Relaxed structures: I-4 Ni3P(110) on Fm-3m BaF2(111)

3 cells of Ni3P(110) on 5 of BaF2(111), with [001] along [10-1]; the film is strained by +0.8% and +0.4% in the plane and −0.4% along its normal. The learned potential PET-MAD placed the film on the substrate, for up to three pairs of terminations. DFT then relaxed up to 6 Å on each side of the interface, with the rest of the substrate held and the rest of the film rigid, and the same atoms of each slab alone.

The interface (30 Ba, 60 F, 72 Ni and 24 P atoms), relaxed in r2SCAN+rVV10:
186
Lattice="4.3524 0 0 -2.1762 18.8464 0 0 0 46.08" pbc="T T F"
F 0 -0.002 6.849
F 2.177 3.768 6.849
F 0.001 7.537 6.849
F 2.177 11.306 6.849
F 0 15.075 6.849
Ba 2.173 1.251 7.675
Ba -0.003 5.02 7.675
Ba 2.173 8.79 7.675
Ba -0.003 12.559 7.675
Ba 2.173 16.328 7.675
F -0.001 2.509 8.582
F 2.175 6.278 8.582
F -0.001 10.048 8.582
F 2.175 13.817 8.582
F -0.001 17.586 8.582
F 2.177 1.258 10.319
F 0.001 5.028 10.319
F 2.177 8.797 10.319
F 0.001 12.566 10.319
F 2.177 16.335 10.319
Ba -0.005 2.512 11.228
Ba 2.172 6.282 11.228
Ba -0.005 10.051 11.228
Ba 2.172 13.82 11.228
Ba -0.005 17.59 11.228
F 0 0 12.129
F 2.176 3.769 12.129
F 0 7.539 12.129
F 2.176 11.308 12.129
F 0 15.077 12.129
F 0 2.513 13.906
F 2.176 6.282 13.906
F 0 10.051 13.906
F 2.176 13.821 13.906
F 0 17.59 13.906
Ba 0 0 14.795
Ba 2.176 3.769 14.795
Ba 0 7.539 14.795
Ba 2.176 11.308 14.795
Ba 0 15.077 14.795
F 2.176 1.256 15.683
F 0 5.026 15.683
F 2.176 8.795 15.683
F 0 12.564 15.683
F 2.176 16.334 15.683
F 0 0 17.46
F 2.176 3.769 17.46
F 0 7.539 17.46
F 2.176 11.308 17.46
F 0 15.077 17.46
Ba 2.176 1.256 18.348
Ba 0 5.026 18.348
Ba 2.176 8.795 18.348
Ba 0 12.564 18.348
Ba 2.176 16.334 18.348
F 0 2.513 19.237
F 2.176 6.282 19.237
F 0 10.051 19.237
F 2.176 13.821 19.237
F 0 17.59 19.237
F 2.176 1.256 21.014
F 0 5.026 21.014
F 2.176 8.795 21.014
F 0 12.564 21.014
F 2.176 16.334 21.014
Ba 0.03 2.526 21.895
Ba 2.19 6.282 21.925
Ba -0.01 10.052 21.916
Ba 2.149 13.825 21.935
Ba -0.002 17.574 21.873
F 4.345 0.019 22.75
F 2.229 3.771 22.85
F 0.022 7.496 22.843
F 2.161 11.305 22.812
F -0.046 15.098 22.801
F -0.038 9.919 24.546
F -0.026 17.599 24.502
F 0.14 2.542 24.566
F 2.247 6.234 24.635
F 2.052 14.005 24.568
Ba 0.028 0.012 25.349
Ba 2.091 11.306 25.445
Ba 2.365 3.731 25.516
Ba 0.047 7.525 25.509
Ba -0.149 15.108 25.483
F -0.089 12.572 25.698
F 2.229 1.183 26.243
F 2.2 8.803 26.365
F 1.873 16.55 26.437
F 0.25 4.889 26.509
Ni 2.268 0.832 28.353
Ni 1.256 17.174 28.367
Ni 1.058 4.68 28.46
Ni 2.261 8.652 28.632
Ni -0.987 10.996 28.616
Ni 2.36 13.397 28.573
P 0.13 0.171 28.722
Ni 0.155 7.107 28.663
P 0.181 12.764 28.732
Ni -0.004 2.356 28.85
P 2.297 6.443 28.77
Ni 0.107 14.926 28.87
P 2.176 2.907 29.125
P 0.092 9.223 29.085
P 2.312 15.481 29.178
Ni -0.848 17.31 29.528
Ni 3.325 4.716 29.617
Ni 1.269 11.043 29.566
Ni 1.191 1.012 30.534
Ni 1.137 18.631 30.549
Ni 3.232 7.389 30.593
Ni 1.167 13.615 30.625
Ni 1.072 6.04 30.688
Ni -1.046 12.364 30.684
Ni 1.091 3.664 30.938
Ni -1.058 9.951 30.933
Ni 1.157 16.25 30.934
Ni 1.111 8.712 31.004
Ni 3.279 2.406 31.075
Ni -1.021 14.985 31.105
Ni -0.964 17.627 31.94
Ni 3.357 5.053 31.989
Ni 1.212 11.322 31.97
P -0.022 0.66 32.268
P 2.148 6.914 32.331
P 0.01 13.208 32.338
P 2.299 3.347 32.818
P 0.131 9.628 32.796
P 2.335 15.938 32.83
Ni 2.144 1.054 32.876
Ni -0.013 7.351 32.863
Ni 2.186 13.622 32.897
Ni 0.153 2.771 33.224
Ni 2.322 9.046 33.202
Ni -1.028 11.442 33.241
Ni 0.195 15.35 33.231
Ni 1.15 17.75 33.213
Ni 1.128 5.163 33.25
Ni 0.166 0.688 34.547
Ni 2.342 6.971 34.547
Ni 0.166 13.253 34.547
Ni 3.304 4.549 34.603
Ni 1.127 10.831 34.603
Ni -1.049 17.113 34.603
Ni 2.159 2.374 34.919
Ni -0.017 8.656 34.919
Ni 2.159 14.938 34.919
P 2.315 0.085 34.961
P 0.139 6.367 34.961
P 2.315 12.649 34.961
P -0.027 2.775 35.484
P 2.15 9.057 35.484
P -0.027 15.339 35.484
Ni 1.187 4.66 35.816
Ni -0.989 10.942 35.816
Ni 1.187 17.224 35.816
Ni 3.301 1.019 36.722
Ni 1.125 7.301 36.722
Ni -1.051 13.583 36.722
Ni 3.31 6.073 36.846
Ni 1.134 12.355 36.846
Ni -1.043 18.638 36.846
Ni 3.295 3.665 37.137
Ni 1.119 9.947 37.137
Ni -1.057 16.23 37.137
Ni 1.145 2.4 37.201
Ni 3.321 8.682 37.201
Ni 1.145 14.964 37.201
Ni 1.251 4.959 38.207
Ni -0.925 11.241 38.207
Ni 1.251 17.523 38.207
P 2.278 0.511 38.682
P 0.102 6.793 38.682
P 2.278 13.075 38.682
Ni 0.089 1.054 38.983
Ni 2.265 7.337 38.983
Ni 0.089 13.619 38.983
P 0.168 3.241 39.082
P 2.344 9.523 39.082
P 0.168 15.806 39.082
Ni 2.359 2.613 39.248
Ni 3.354 5.029 39.209
Ni 0.183 8.895 39.248
Ni 1.178 11.311 39.209
Ni 2.359 15.177 39.248
Ni -0.998 17.593 39.209

The strained slab of I-4 Ni3P(110) alone (72 Ni and 24 P atoms), relaxed in r2SCAN+rVV10:
96
Lattice="4.3524 0 0 -2.1762 18.8464 0 0 0 24" pbc="T T F"
Ni 2.342 0.84 6.646
Ni 0.165 7.122 6.647
Ni 2.341 13.404 6.646
Ni 1.17 4.691 6.681
Ni -1.007 10.973 6.681
Ni 1.17 17.255 6.681
P 0.161 0.192 6.793
P 2.337 6.474 6.793
P 0.16 12.756 6.793
Ni 0.091 2.371 6.913
Ni 2.267 8.654 6.913
Ni 0.091 14.936 6.913
P 2.285 2.94 7.189
P 0.109 9.222 7.189
P 2.285 15.504 7.189
Ni 3.431 4.768 7.672
Ni 1.255 11.05 7.672
Ni -0.921 17.332 7.672
Ni 1.142 1.048 8.689
Ni 3.318 7.33 8.69
Ni 1.142 13.612 8.689
Ni 1.118 6.077 8.75
Ni -1.058 12.36 8.75
Ni 1.118 18.642 8.75
Ni 1.129 3.667 9.031
Ni -1.047 9.949 9.032
Ni 1.129 16.231 9.032
Ni 3.302 2.416 9.149
Ni 1.125 8.699 9.149
Ni -1.051 14.981 9.149
Ni 3.383 5.051 10.067
Ni 1.207 11.334 10.067
Ni -0.969 17.616 10.067
P -0.004 0.646 10.414
P 2.172 6.928 10.414
P -0.004 13.21 10.414
P 2.318 3.354 10.905
P 0.142 9.637 10.906
P 2.318 15.919 10.905
Ni 2.176 1.062 10.976
Ni 0 7.345 10.976
Ni 2.176 13.627 10.976
Ni 0.168 2.777 11.313
Ni 1.147 5.169 11.335
Ni 2.344 9.059 11.313
Ni -1.029 11.451 11.335
Ni 0.168 15.341 11.313
Ni 1.147 17.733 11.335
Ni 0.171 0.692 12.64
Ni 2.347 6.974 12.64
Ni 0.171 13.257 12.64
Ni 3.309 4.553 12.697
Ni 1.132 10.835 12.697
Ni -1.044 17.117 12.697
Ni 2.164 2.378 13.013
Ni -0.012 8.66 13.013
Ni 2.164 14.942 13.013
P 2.32 0.088 13.054
P 0.144 6.37 13.054
P 2.32 12.653 13.054
P -0.022 2.778 13.577
P 2.154 9.06 13.577
P -0.022 15.343 13.577
Ni 1.192 4.663 13.909
Ni -0.984 10.946 13.909
Ni 1.192 17.228 13.909
Ni 3.306 1.022 14.816
Ni 1.13 7.305 14.816
Ni -1.046 13.587 14.816
Ni 3.315 6.077 14.94
Ni 1.139 12.359 14.94
Ni -1.038 18.642 14.94
Ni 3.3 3.669 15.231
Ni 1.124 9.951 15.231
Ni -1.052 16.233 15.231
Ni 1.15 2.404 15.294
Ni 3.326 8.686 15.294
Ni 1.15 14.968 15.294
Ni 1.256 4.963 16.3
Ni -0.92 11.245 16.3
Ni 1.256 17.527 16.3
P 2.283 0.515 16.776
P 0.107 6.797 16.776
P 2.283 13.079 16.776
Ni 0.094 1.058 17.077
Ni 2.27 7.34 17.077
Ni 0.094 13.623 17.077
P 0.173 3.245 17.176
P 2.349 9.527 17.176
P 0.173 15.809 17.176
Ni 2.364 2.617 17.342
Ni 3.359 5.032 17.303
Ni 0.188 8.899 17.342
Ni 1.183 11.314 17.303
Ni 2.364 15.181 17.342
Ni -0.993 17.597 17.303
